Relaxed structures from a DFT study of a Ti vacancy in a stack of orthorhombic Hf0.5Zr0.5O2 between TiN(111) electrodes

They can include metastable forms and reference structures, such as a clean host or a free molecule. Learned potentials proposed many of the starting structures, and made any amorphous part.

A periodic cell (Hf36N60O144Ti79Zr36, net moment 1.3 μB), relaxed in r2SCAN:
355
Lattice="15.1531 0 0 0 10.5307 0 -2.4378 1.1262 24.9902" pbc="T T T"
Ti 1.119 2.752 0.03
Ti 4.095 2.843 0.014
Ti 10.164 2.771 0.009
Ti 1.11 8.025 0.027
Ti 4.116 8.113 0.007
Ti 2.695 0.17 0.072
Ti 2.68 5.437 0.066
N 7.197 1.083 1.046
N 8.701 3.697 1.049
N 11.735 3.67 1.047
N 10.227 6.302 0.985
N 13.254 6.305 1.049
N 1.128 1.024 1.129
N 10.257 1.019 1.069
N 4.17 1.081 1.122
N 13.267 1.053 1.077
N 2.622 3.673 1.13
N 5.658 3.724 1.074
N 14.756 3.673 1.079
N 1.133 6.293 1.128
N 4.16 6.339 1.118
N 7.178 6.35 1.057
N 2.62 8.938 1.136
N 8.697 8.944 1.064
N 11.755 8.92 1.083
N 14.771 8.941 1.109
N 5.666 8.981 1.092
Ti 10.222 4.591 2.248
Ti 8.69 7.187 2.228
Ti 2.64 1.946 2.334
Ti 5.667 1.946 2.259
Ti 8.708 1.935 2.274
Ti 11.733 1.925 2.254
Ti 14.753 1.92 2.302
Ti 1.139 4.557 2.3
Ti 4.158 4.57 2.317
Ti 7.199 4.566 2.258
Ti 13.258 4.556 2.254
Ti 2.639 7.206 2.331
Ti 5.665 7.22 2.26
Ti 11.746 7.186 2.257
Ti 14.764 7.18 2.301
Ti 1.116 9.824 2.315
Ti 4.171 9.841 2.321
Ti 7.188 9.83 2.256
Ti 10.222 9.837 2.286
Ti 13.263 9.802 2.272
N 5.675 0.193 3.517
N 8.708 0.176 3.498
N 11.74 0.176 3.507
N 14.761 0.175 3.542
N 7.183 2.809 3.494
N 10.22 2.822 3.5
N 13.253 2.806 3.508
N 8.718 5.44 3.478
N 11.726 5.44 3.49
N 14.761 5.444 3.528
N 5.676 5.454 3.513
N 4.155 8.067 3.549
N 7.196 8.076 3.497
N 10.225 8.075 3.493
N 13.245 8.07 3.528
N 2.639 0.165 3.559
N 1.135 2.801 3.551
N 4.154 2.807 3.552
N 2.643 5.433 3.564
N 1.123 8.073 3.559
Ti 11.774 3.651 4.646
Ti 7.209 1.033 4.721
Ti 10.221 1.083 4.748
Ti -0.371 3.677 4.742
Ti 8.666 3.654 4.665
Ti 7.229 6.301 4.708
Ti 10.206 6.389 4.686
Ti 8.719 8.944 4.716
Ti 1.148 1.04 4.808
Ti 4.15 1.043 4.788
Ti 13.229 1.033 4.762
Ti 2.647 3.704 4.824
Ti 5.673 3.665 4.752
Ti 1.147 6.316 4.8
Ti 4.154 6.302 4.81
Ti 13.19 6.315 4.766
Ti 5.678 8.935 4.757
Ti -0.391 8.956 4.778
Ti 2.658 8.954 4.817
Ti 11.725 8.957 4.773
N -0.408 1.942 5.947
N 5.722 1.937 5.944
N 8.722 1.9 5.92
N 11.714 1.95 5.905
N 7.223 4.566 5.873
N 13.244 4.596 5.888
N 5.688 7.197 5.937
N 8.707 7.174 5.914
N 11.728 7.25 5.941
N 10.198 9.809 5.929
N 7.193 9.857 5.919
N 2.656 1.891 6.007
N 4.179 4.539 6.005
N 1.133 4.558 5.987
N -0.428 7.217 5.961
N 2.649 7.155 5.995
N 1.113 9.832 5.997
N 4.178 9.808 5.963
N 13.193 9.845 5.983
Ti 7.268 2.863 7.008
Ti 13.181 2.907 6.987
Ti -0.378 5.449 7.017
Ti 5.775 5.416 6.999
Ti 7.212 8.09 6.997
Ti 5.645 10.737 7.036
Ti 1.097 2.811 7.11
Ti 4.227 2.788 7.137
Ti 8.732 5.362 7.069
Ti 10.185 8.032 7.065
Ti 1.1 8.078 7.126
Ti 4.197 8.087 7.135
Ti 13.285 8.167 7.121
Ti 8.711 10.684 7.053
Ti -0.465 10.751 7.077
Ti 11.617 10.758 7.057
Ti 10.232 2.688 7.174
Ti 2.668 5.372 7.205
Ti 2.681 10.61 7.178
Zr 11.737 5.482 7.258
O 5.825 9.004 8.142
O 5.867 3.67 8.191
O 7.195 6.341 8.157
O 1.162 1.101 8.342
O -0.494 8.937 8.292
N 11.782 3.543 8.411
O -0.542 3.618 8.362
O 1.04 6.359 8.376
O 4.237 0.946 8.49
O 10.003 0.99 8.479
O 8.691 3.581 8.474
O 8.746 8.82 8.458
O 9.958 6.266 8.573
Zr 2.665 2.259 9.521
Zr 12.837 2.09 9.636
Zr 2.554 7.553 9.587
Zr 0.616 10.04 9.639
Zr 8.062 1.843 9.743
Zr 0.582 4.783 9.691
Zr 10.464 9.758 9.701
Zr 10.361 4.435 9.765
Zr 8.113 7.103 9.797
Zr 4.826 9.642 9.805
Zr 5.001 4.434 9.856
O 6.636 0.582 10.62
O 6.625 3.164 10.739
O 6.635 5.836 10.702
O 6.591 8.43 10.717
O 11.734 0.655 10.769
O 11.696 5.705 10.838
O 11.697 8.596 10.792
O 1.397 3.305 10.924
O 1.767 0.77 10.978
O 11.605 3.211 10.972
O 1.792 6.001 10.998
O 1.162 8.519 11.003
O 9.167 0.506 11.088
O 4.004 2.942 11.094
O 9.145 3.127 11.136
O 9.144 5.791 11.127
O 9.183 8.394 11.143
O 3.9 8.169 11.242
O 13.99 2.77 11.281
O -0.62 5.391 11.388
O -0.664 10.604 11.382
O 4.358 5.437 11.61
O 4.322 10.715 11.575
Hf 5.493 1.788 12.013
Hf 7.727 4.478 12.018
Hf 5.476 7.087 12.036
Hf 10.739 7.115 11.973
Hf 7.724 9.729 11.963
Hf 10.571 1.822 12.119
Hf 12.878 4.472 12.081
Hf 2.626 9.708 12.146
Hf 12.871 9.685 12.136
Hf 0.402 1.803 12.164
Hf 2.669 4.482 12.182
Hf 0.35 7.035 12.287
O 13.701 7.856 12.253
O 6.859 0.661 13.23
O 11.858 0.63 13.32
O 6.431 3.295 13.264
O 6.852 5.931 13.273
O 11.928 5.912 13.341
O 6.436 8.559 13.255
O 1.408 3.197 13.434
O 11.493 3.264 13.405
O 11.402 8.566 13.362
O 1.766 5.828 13.485
O 1.371 8.493 13.488
O 1.764 11.114 13.462
O 9.487 1.342 13.836
O 8.831 3.989 13.765
O 9.529 6.614 13.763
O 8.789 9.281 13.772
O 4.514 1.405 13.905
O -1.279 3.99 13.924
O 3.757 3.959 13.915
O 4.496 6.674 13.938
O 3.744 9.236 13.91
O -0.591 1.364 13.954
O -0.469 6.583 14.223
O 13.745 9.424 14.199
Zr 7.873 7.491 14.55
Zr 7.817 2.24 14.578
Zr 5.437 4.87 14.579
Zr 10.522 4.867 14.599
Zr 12.933 7.527 14.559
Zr 5.432 10.113 14.563
Zr 10.484 10.078 14.622
Zr 2.803 2.172 14.696
Zr 12.879 2.221 14.67
Zr 2.779 7.46 14.717
Zr 0.393 4.778 14.78
Zr 0.393 10.111 14.762
O 6.851 0.837 15.846
O 6.476 3.488 15.845
O 6.468 8.746 15.845
O 11.866 0.835 15.905
O 11.506 3.482 15.93
O 6.87 6.105 15.852
O 11.91 6.109 15.88
O 11.502 8.725 15.904
O 1.774 0.85 16.002
O 1.437 3.451 16.029
O 1.808 6.099 16.026
O 1.406 8.737 16.031
O 8.874 8.082 16.341
O 3.824 2.804 16.439
O 8.859 2.813 16.362
O 4.467 5.413 16.395
O 9.503 5.441 16.38
O 3.813 8.074 16.443
O 4.441 10.686 16.375
O 9.487 10.7 16.42
O -1.251 2.787 16.467
O -1.276 8.024 16.534
O -0.558 5.366 16.604
O -0.584 10.707 16.57
Hf 5.494 1.893 17.095
Hf 10.516 1.904 17.146
Hf 7.831 4.527 17.119
Hf 5.501 7.164 17.084
Hf 10.549 7.17 17.11
Hf 7.815 9.785 17.12
Hf 2.803 4.533 17.217
Hf 12.859 4.532 17.182
Hf 2.791 9.793 17.212
Hf 12.87 9.773 17.151
Hf 0.423 1.897 17.27
Hf 0.409 7.143 17.252
O 6.493 3.246 18.392
O 6.841 5.892 18.419
O 11.866 5.919 18.442
O 6.479 8.512 18.413
O 11.488 8.545 18.443
O 6.834 11.154 18.432
O 11.491 3.283 18.46
O 1.771 5.83 18.537
O 1.765 11.104 18.516
O 11.866 11.176 18.452
O 1.438 3.211 18.586
O 1.432 8.469 18.576
O 4.453 1.358 18.804
O 4.45 6.63 18.788
O 9.486 1.396 18.908
O 3.826 3.959 18.93
O 8.824 4.005 18.93
O 9.486 6.64 18.872
O 3.815 9.235 18.931
O 8.819 9.272 18.906
O -1.294 4.003 18.968
O -1.295 9.284 18.962
O -0.593 1.38 19.051
O -0.593 6.637 19.056
Zr 5.459 4.877 19.644
Zr 7.824 2.23 19.716
Zr 12.861 2.249 19.719
Zr 10.482 4.894 19.685
Zr 7.843 7.478 19.685
Zr 12.862 7.527 19.706
Zr 5.444 10.144 19.669
Zr 10.477 10.15 19.687
Zr 2.872 2.167 19.763
Zr 0.38 4.824 19.781
Zr 2.874 7.427 19.753
Zr 0.381 10.088 19.771
O 6.417 3.541 20.986
O 1.707 11.478 21.039
O 11.401 3.537 21.069
O 4.212 5.747 21.118
O 6.77 6.144 21.086
O 1.714 6.213 21.06
O 11.885 6.167 21.055
O 6.41 8.784 21.06
O 11.43 8.81 21.057
O 4.198 11.011 21.141
O 6.744 11.422 21.089
O 11.902 11.435 21.084
O 1.403 3.588 21.231
O 1.389 8.849 21.222
O 8.903 8.184 21.343
O -1.278 2.96 21.43
O 3.852 3.06 21.441
O 9.403 5.606 21.384
O -1.27 8.225 21.422
O 3.843 8.312 21.436
O 9.424 10.89 21.372
O 8.828 2.91 21.472
O -0.704 5.508 21.508
O -0.692 10.775 21.504
Hf 7.887 9.8 22.107
Hf 0.282 1.939 22.161
Hf 5.34 1.991 22.201
Hf 10.474 1.995 22.244
Hf 7.867 4.604 22.151
Hf 2.845 4.727 22.217
Hf 0.273 7.192 22.172
Hf 5.344 7.218 22.195
Hf 10.468 7.249 22.248
Hf 12.814 9.883 22.246
Hf 2.823 9.956 22.201
Hf 12.793 4.63 22.263
O 12.225 3.043 23.631
O 6.357 3.058 23.65
O 4.631 5.69 23.615
O 11.083 5.659 23.587
O 12.238 8.31 23.626
O 10.984 10.947 23.622
O 1.654 5.746 23.671
O 1.647 11.025 23.653
O 4.766 11.069 23.654
O 0.225 3.049 23.845
O 0.239 8.325 23.846
O 7.779 10.995 23.763
Ti 12.348 1.298 24.948
Ti 10.801 3.931 24.902
Ti 4.737 4.017 24.911
Ti 9.323 6.51 24.899
Ti 6.208 6.581 24.922
Ti 12.362 6.572 24.94
Ti 10.856 9.213 24.927
Ti 4.701 9.291 24.912
Ti 9.355 1.217 24.973
Ti 3.221 1.298 24.97
Ti 6.317 1.283 24.982
Ti 3.244 6.593 24.96
Ti 7.805 9.222 24.985

A periodic cell (Hf36N60O144Ti79Zr36, net moment 1.4 μB), relaxed in r2SCAN:
355
Lattice="15.1531 0 0 0 10.5307 0 -2.4378 1.1262 24.9902" pbc="T T T"
Ti 11.829 0.086 0.004
Ti 8.809 0.151 0.004
Ti 1.155 2.759 0.03
Ti 4.14 2.845 0.018
Ti 10.21 2.764 0.026
Ti 1.15 8.028 0.028
Ti 4.159 8.106 0.013
Ti 10.294 8.088 0.009
Ti 2.738 0.174 0.068
Ti 2.723 5.436 0.061
N 10.275 6.299 1.014
N 1.171 1.025 1.123
N 10.305 1.025 1.097
N 4.219 1.082 1.116
N 7.247 1.086 1.056
N 13.307 1.051 1.095
N 2.661 3.675 1.129
N 5.708 3.718 1.074
N 8.752 3.695 1.078
N 11.777 3.663 1.079
N 14.791 3.674 1.088
N 1.174 6.295 1.124
N 4.208 6.341 1.115
N 7.235 6.344 1.074
N 13.288 6.298 1.071
N 2.661 8.944 1.13
N 8.754 8.94 1.079
N 11.796 8.921 1.105
N 14.808 8.947 1.113
N 5.716 8.978 1.093
Ti 8.746 7.189 2.241
Ti 2.684 1.945 2.327
Ti 5.715 1.947 2.264
Ti 8.749 1.938 2.285
Ti 11.794 1.927 2.28
Ti 14.796 1.921 2.301
Ti 13.302 4.543 2.286
Ti 1.174 4.555 2.302
Ti 4.204 4.576 2.311
Ti 7.243 4.552 2.267
Ti 10.272 4.588 2.262
Ti 2.682 7.208 2.328
Ti 5.719 7.218 2.267
Ti 11.779 7.195 2.276
Ti 14.8 7.177 2.3
Ti 1.16 9.823 2.317
Ti 4.217 9.843 2.311
Ti 7.242 9.824 2.272
Ti 10.267 9.841 2.303
Ti 13.302 9.8 2.303
N 5.725 0.192 3.518
N 8.764 0.179 3.52
N 11.787 0.18 3.54
N 14.8 0.183 3.549
N 1.172 2.8 3.547
N 4.202 2.808 3.547
N 7.238 2.812 3.505
N 10.277 2.81 3.53
N 13.291 2.809 3.541
N 8.768 5.439 3.508
N 11.78 5.438 3.525
N 14.803 5.444 3.535
N 5.719 5.452 3.517
N 4.201 8.064 3.542
N 7.245 8.075 3.509
N 10.271 8.058 3.522
N 13.282 8.075 3.542
N 2.683 0.164 3.553
N 2.686 5.434 3.558
N 1.163 8.075 3.556
Ti 7.254 1.03 4.726
Ti 8.748 3.677 4.739
Ti 7.254 6.307 4.716
Ti 8.76 8.941 4.736
Ti 1.176 1.037 4.788
Ti 4.197 1.04 4.776
Ti 10.276 1.067 4.783
Ti 13.286 1.063 4.808
Ti -0.328 3.671 4.772
Ti 2.697 3.702 4.81
Ti 5.713 3.666 4.755
Ti 11.766 3.678 4.799
Ti 1.2 6.33 4.78
Ti 4.188 6.298 4.811
Ti 10.28 6.322 4.79
Ti 13.254 6.344 4.771
Ti 2.715 8.946 4.801
Ti 5.712 8.942 4.76
Ti -0.342 8.956 4.779
Ti 11.757 8.966 4.801
N 5.75 1.934 5.944
N 8.756 1.921 5.939
N 7.24 4.568 5.883
N 13.308 4.58 5.906
N 5.72 7.198 5.944
N 8.741 7.177 5.945
N 4.229 9.798 5.946
N 7.233 9.859 5.923
N 2.709 1.894 5.978
N -0.357 1.955 5.975
N 11.8 1.976 6.003
N 4.212 4.534 6.002
N 1.192 4.561 5.966
N 10.296 4.556 6.006
N -0.38 7.221 5.956
N 2.687 7.153 5.993
N 11.76 7.225 5.99
N 1.148 9.833 5.992
N 10.241 9.816 5.96
N 13.24 9.864 5.993
Ti 7.274 2.857 7.022
Ti 5.783 5.409 7.006
Ti -0.302 5.463 7.001
Ti 7.225 8.114 7.008
Ti 5.687 10.72 7.037
Ti 1.178 2.758 7.081
Ti 4.248 2.789 7.149
Ti 10.262 2.764 7.138
Ti 8.723 5.403 7.054
Ti 1.128 8.059 7.119
Ti 4.22 8.075 7.135
Ti 10.232 8.053 7.091
Ti 13.318 8.212 7.103
Ti 2.747 10.611 7.136
Ti 8.746 10.708 7.064
Ti -0.436 10.792 7.126
Ti 11.669 10.784 7.113
Ti 13.344 2.897 7.159
Ti 2.689 5.356 7.208
Zr 11.893 5.477 7.358
O 5.881 3.668 8.211
O 7.205 6.342 8.175
O 5.835 8.993 8.165
O 1.301 1.018 8.269
O -0.455 8.925 8.275
O 1.045 6.341 8.383
O 4.242 0.935 8.491
O 9.966 1.009 8.518
O 8.712 3.593 8.463
O 9.994 6.228 8.533
O 8.734 8.804 8.474
O 13.672 4.769 8.554
Zr 2.6 2.298 9.511
Zr 0.373 4.732 9.643
Zr 2.538 7.495 9.602
Zr 0.738 9.983 9.575
Zr 8.018 1.838 9.746
Zr 10.418 9.718 9.668
Zr 4.968 4.445 9.848
Zr 10.286 4.434 9.804
Zr 8.028 7.141 9.83
Zr 4.763 9.668 9.786
Zr 13.064 1.63 9.866
O 6.584 0.592 10.619
O 11.649 3.077 10.671
O 6.579 5.85 10.721
O 6.548 8.443 10.736
O 11.628 0.515 10.84
O 6.608 3.174 10.754
O 11.623 5.646 10.825
O 11.649 8.515 10.783
O 1.371 3.33 10.927
O 1.713 0.756 10.988
O 1.688 5.954 10.957
O 1.126 8.508 11.029
O 9.098 0.509 11.079
O 3.97 2.952 11.089
O 9.082 5.791 11.085
O -0.873 10.728 11.092
O 9.136 3.143 11.155
O 9.127 8.385 11.184
O 14.03 2.815 11.282
O 3.861 8.158 11.259
O -0.699 5.414 11.435
O 4.303 5.455 11.6
O 4.287 10.714 11.585
Hf 5.448 1.796 12.012
Hf 12.829 4.427 11.998
Hf 7.676 4.484 12.035
Hf 10.686 7.103 11.97
Hf 7.681 9.74 11.976
Hf 10.526 1.81 12.072
Hf 5.427 7.093 12.055
Hf 12.814 9.643 12.121
Hf 2.602 9.694 12.147
Hf 0.43 1.83 12.174
Hf 2.621 4.496 12.153
O 13.701 7.88 12.227
Hf 0.33 7.016 12.278
O 6.82 0.667 13.238
O 11.834 0.644 13.318
O 6.393 3.296 13.275
O 11.455 3.271 13.271
O 6.811 5.929 13.288
O 11.9 5.909 13.305
O 6.399 8.561 13.274
O 11.365 8.569 13.342
O 1.374 3.198 13.436
O 1.73 5.829 13.479
O 1.335 8.493 13.503
O 1.729 11.113 13.464
O 9.457 1.352 13.801
O 8.795 3.994 13.77
O 9.488 6.615 13.751
O 8.75 9.289 13.791
O -0.644 1.331 13.883
O 4.479 1.407 13.909
O -1.331 3.974 13.897
O 3.718 3.962 13.913
O 4.458 6.672 13.949
O 3.714 9.233 13.921
O -0.51 6.578 14.22
O 13.717 9.418 14.173
Zr 12.901 7.52 14.549
Zr 7.785 2.239 14.58
Zr 12.839 2.213 14.62
Zr 5.39 4.866 14.592
Zr 10.491 4.877 14.571
Zr 7.831 7.496 14.562
Zr 5.396 10.117 14.572
Zr 10.453 10.089 14.614
Zr 2.781 2.179 14.705
Zr 2.741 7.46 14.725
Zr 0.338 4.773 14.77
Zr 0.363 10.102 14.764
O 6.817 0.841 15.854
O 11.834 0.837 15.894
O 6.444 3.49 15.853
O 11.468 3.471 15.866
O 6.833 6.109 15.865
O 11.873 6.105 15.86
O 6.433 8.749 15.858
O 11.465 8.723 15.891
O 1.734 0.854 16
O 1.4 3.456 16.022
O 1.764 6.099 16.023
O 1.372 8.739 16.038
O 8.837 8.079 16.349
O -1.282 2.783 16.423
O 3.792 2.806 16.443
O 8.825 2.811 16.362
O 4.427 5.414 16.406
O 9.472 5.439 16.362
O 4.404 10.691 16.38
O 9.45 10.701 16.405
O -1.311 8.025 16.516
O 3.776 8.072 16.455
O -0.603 5.366 16.593
O -0.626 10.71 16.552
Hf 5.463 1.893 17.107
Hf 10.481 1.898 17.135
Hf 7.801 4.53 17.122
Hf 5.464 7.164 17.099
Hf 10.515 7.166 17.106
Hf 7.782 9.785 17.128
Hf 12.832 9.772 17.142
Hf 2.761 4.534 17.219
Hf 12.817 4.52 17.154
Hf 0.371 7.143 17.249
Hf 2.758 9.794 17.219
Hf 0.383 1.9 17.261
O 6.463 3.244 18.399
O 11.459 3.282 18.431
O 6.807 5.888 18.43
O 11.834 5.913 18.425
O 6.448 8.51 18.424
O 11.456 8.542 18.439
O 6.799 11.151 18.442
O 11.832 11.173 18.442
O 1.73 5.829 18.535
O 1.725 11.104 18.514
O 1.404 3.209 18.577
O 1.397 8.466 18.574
O 4.419 1.357 18.816
O 4.418 6.631 18.806
O 9.454 1.391 18.902
O -1.325 3.995 18.937
O 3.79 3.964 18.934
O 8.798 4.003 18.929
O 9.453 6.636 18.869
O 3.78 9.242 18.939
O -1.325 9.281 18.946
O 8.79 9.271 18.909
O -0.633 1.376 19.038
O -0.631 6.633 19.047
Zr 7.796 2.229 19.722
Zr 12.828 2.25 19.706
Zr 5.425 4.873 19.657
Zr 10.453 4.896 19.682
Zr 7.81 7.475 19.694
Zr 12.83 7.527 19.703
Zr 5.411 10.142 19.686
Zr 10.449 10.149 19.688
Zr 2.834 2.169 19.764
Zr 0.338 4.821 19.774
Zr 2.832 7.429 19.757
Zr 0.344 10.085 19.768
O 6.393 3.541 20.991
O 11.853 6.167 21.044
O 1.673 11.474 21.04
O 11.377 3.536 21.064
O 4.187 5.737 21.144
O 6.746 6.143 21.102
O 1.676 6.208 21.058
O 6.387 8.785 21.068
O 11.403 8.81 21.065
O 6.725 11.423 21.104
O 11.876 11.438 21.07
O 1.378 3.583 21.212
O 1.366 8.843 21.207
O 4.179 11.005 21.169
O 8.876 8.184 21.348
O -1.298 2.964 21.412
O 3.826 3.047 21.435
O 9.379 5.601 21.39
O -1.292 8.228 21.412
O 3.82 8.301 21.429
O 9.407 10.888 21.377
O 8.807 2.907 21.475
O -0.738 5.505 21.498
O -0.725 10.771 21.498
Hf 7.866 9.802 22.117
Hf 0.244 1.936 22.159
Hf 5.323 2.002 22.223
Hf 10.454 1.99 22.244
Hf 7.843 4.593 22.169
Hf 2.809 4.705 22.203
Hf 0.237 7.191 22.171
Hf 5.319 7.223 22.21
Hf 10.437 7.242 22.25
Hf 2.793 9.943 22.191
Hf 12.764 4.636 22.268
Hf 12.781 9.892 22.258
O 6.407 3.063 23.648
O 12.249 3.051 23.638
O 4.717 5.706 23.636
O 11.101 5.662 23.588
O 12.271 8.319 23.64
O 11.02 10.943 23.613
O 1.699 5.741 23.68
O 1.693 11.019 23.665
O 4.833 11.071 23.674
O 0.264 3.053 23.838
O 0.28 8.33 23.841
O 7.832 10.994 23.775
Ti 10.831 3.935 24.92
Ti 4.799 4.023 24.915
Ti 9.369 6.505 24.927
Ti 6.262 6.573 24.948
Ti 12.396 6.576 24.944
Ti 10.894 9.206 24.94
Ti 4.754 9.291 24.917
Ti 3.28 1.299 24.979
Ti 12.375 1.307 24.954
Ti 3.301 6.595 24.966
